Relaxed structures: Fm-3m PbS(100) on Pm-3m BaZrO3(100)

1 cell of PbS(100) on 1 of BaZrO3(100), with [01-1] along [010]; the film is strained by −0.2% and −0.2% in the plane and +0.3% along its normal. The learned potential PET-MAD placed the film on the substrate, for up to three pairs of terminations. DFT then relaxed up to 6 Å on each side of the interface, with the rest of the substrate held and the rest of the film rigid, and the same atoms of each slab alone.

The interface (5 Ba, 15 O, 8 Pb, 8 S and 5 Zr atoms), relaxed in r2SCAN+rVV10:
41
Lattice="4.1947 0 0 0 4.1947 0 0 0 56" pbc="T T F"
O 2.089 2.092 6.927
Ba 0.007 0.002 7.077
Zr 2.098 2.097 8.969
O 4.193 2.091 8.995
O 2.095 4.192 8.995
O 2.097 2.096 11.119
Ba 0 4.194 11.142
O 2.097 0 13.209
O 0 2.097 13.209
Zr 2.097 2.097 13.209
Ba 0 0 15.306
O 2.097 2.097 15.306
O 2.097 0 17.404
O 0 2.097 17.404
Zr 2.097 2.097 17.404
Ba 0 0 19.501
O 2.097 2.097 19.501
O 0 2.095 21.591
Zr 2.098 2.099 21.588
O 2.098 4.194 21.591
Ba 0.001 0.003 23.725
O 2.098 2.097 23.694
O 2.098 0.001 25.731
O 0.001 2.097 25.731
Zr 2.098 2.099 25.738
Pb 0.002 0.003 28.096
S 2.098 2.099 28.421
S 0.001 0 31.084
Pb 2.096 2.099 31.238
Pb 4.192 0.004 34.194
S 2.095 2.101 34.194
S 4.192 0.004 37.175
Pb 2.095 2.101 37.175
Pb 4.192 0.004 40.156
S 2.095 2.101 40.156
S 4.192 0.004 43.136
Pb 2.095 2.101 43.136
Pb 4.193 0.002 46.247
S 2.098 2.098 46.288
S 0.004 0.007 49.02
Pb 2.1 2.099 49.071

The strained slab of Fm-3m PbS(100) alone (8 Pb and 8 S atoms), relaxed in r2SCAN+rVV10:
16
Lattice="4.1947 0 0 0 4.1947 0 0 0 34.56" pbc="T T F"
S 2.098 2.103 6.922
Pb 4.193 4.19 6.874
S 0.001 0.002 9.652
Pb 2.096 2.101 9.696
Pb 4.19 0.002 12.808
S 2.093 2.1 12.808
S 4.19 0.002 15.789
Pb 2.093 2.1 15.789
Pb 4.19 0.002 18.77
S 2.093 2.1 18.77
S 4.19 0.002 21.75
Pb 2.093 2.1 21.75
Pb 4.191 0.001 24.861
S 2.096 2.096 24.902
S 0.002 0.005 27.634
Pb 2.098 2.098 27.685

The interface (5 Ba, 15 O, 8 Pb, 8 S and 5 Zr atoms), relaxed in r2SCAN+rVV10:
41
Lattice="4.1947 0 0 0 4.1947 0 0 0 56" pbc="T T F"
O 0.002 2.095 6.806
Zr 2.095 2.093 6.833
O 2.101 4.192 6.807
Ba 4.193 4.192 8.741
O 2.1 2.096 8.816
O 0.001 2.095 10.927
Zr 2.095 2.096 10.936
O 2.1 4.194 10.928
Ba 0 0 13.011
O 2.097 2.097 13.011
O 2.097 0 15.108
O 0 2.097 15.108
Zr 2.097 2.097 15.108
Ba 0 0 17.206
O 2.097 2.097 17.206
O 2.097 0 19.303
O 0 2.097 19.303
Zr 2.097 2.097 19.303
Ba 0.001 0.005 21.372
O 2.096 2.094 21.396
Zr 2.098 2.098 23.523
O 4.194 2.094 23.483
O 2.097 4.193 23.484
Ba 0.002 4.194 25.412
O 2.095 2.096 25.602
Pb 2.098 2.094 28.297
S 0.007 4.186 28.459
S 2.103 2.088 31.286
Pb 0.003 4.186 31.356
Pb 2.099 2.09 34.318
S 0.002 4.187 34.318
S 2.099 2.09 37.299
Pb 0.002 4.187 37.299
Pb 2.099 2.09 40.28
S 0.002 4.187 40.28
S 2.099 2.09 43.261
Pb 0.002 4.187 43.261
Pb 2.1 2.088 46.371
S 0.005 4.184 46.413
S 2.106 2.093 49.144
Pb 0.007 4.186 49.196
